Relaxed crystal structures

HClO (P212121), relaxed in r2SCAN+D4:
{"group": "P2_12_12_1", "cell": {"a": 4.422, "b": 7.167, "c": 7.16}, "sites": [["O", "4a", 0.9574, 0.2446, 0.0963], ["H", "4a", 0.148, 0.2523, 0.0208], ["Cl", "4a", 0.9954, 0.038, 0.2147]]}

(PCl4)(ClO4) (I-4), relaxed in r2SCAN+D4:
{"group": "I-4", "cell": {"a": 8.258, "c": 5.862}, "sites": [["P", "2a", 0, 0, 0], ["Cl", "2d", 0, 0.5, 0.75], ["Cl", "8g", 0.0424, 0.1854, 0.1954], ["O", "8g", 0.0373, 0.361, 0.6085]]}

(POCl3)2(Cl2) (P-1), relaxed in r2SCAN+D4:
{"group": "P-1", "cell": {"a": 9.296, "b": 7.209, "c": 7.911, "alpha": 113.89, "beta": 77.64, "gamma": 138.76}, "sites": [["P", "2i", 0.3406, 0.7295, 0.7358], ["O", "2i", 0.2531, 0.6448, 0.8982], ["Cl", "2i", 0.6221, 0.8654, 0.6904], ["Cl", "2i", 0.401, 1.0643, 0.7464], ["Cl", "2i", 0.1372, 0.3898, 0.4941], ["Cl", "2i", 0.0694, 0.1766, 0.9724]]}

(POCl3)2(Cl2) (P-1), relaxed in PBE+D3:
{"group": "P-1", "cell": {"a": 9.375, "b": 7.226, "c": 8.062, "alpha": 113.95, "beta": 77.7, "gamma": 139.02}, "sites": [["P", "2i", 0.3385, 0.7274, 0.7324], ["O", "2i", 0.2468, 0.6352, 0.8905], ["Cl", "2i", 0.6231, 0.8712, 0.6916], ["Cl", "2i", 0.4006, 0.0675, 0.7471], ["Cl", "2i", 0.1387, 0.3895, 0.4896], ["Cl", "2i", 0.0681, 0.1741, 0.9689]]}

(SOCl2)2(Cl2) (P-1), relaxed in r2SCAN+D4:
{"group": "P-1", "cell": {"a": 6.014, "b": 6.386, "c": 7.963, "alpha": 118.73, "beta": 102.11, "gamma": 97.91}, "sites": [["S", "2i", 0.2484, 0.3023, 0.5981], ["O", "2i", 0.0585, 0.2764, 0.6778], ["Cl", "2i", 0.544, 0.2682, 0.7639], ["Cl", "2i", 0.3686, 0.6822, 0.7046], ["Cl", "2i", 0.019, 0.0985, 0.9348]]}

(SeOCl2)2(Cl2) (P-1), relaxed in r2SCAN+D4:
{"group": "P-1", "cell": {"a": 6.088, "b": 6.488, "c": 8.016, "alpha": 119.7, "beta": 101.27, "gamma": 99.57}, "sites": [["Se", "2i", 0.2424, 0.2759, 0.5825], ["O", "2i", 0.0366, 0.2594, 0.679], ["Cl", "2i", 0.5478, 0.2619, 0.7734], ["Cl", "2i", 0.366, 0.6805, 0.6991], ["Cl", "2i", 0.021, 0.0946, 0.9333]]}
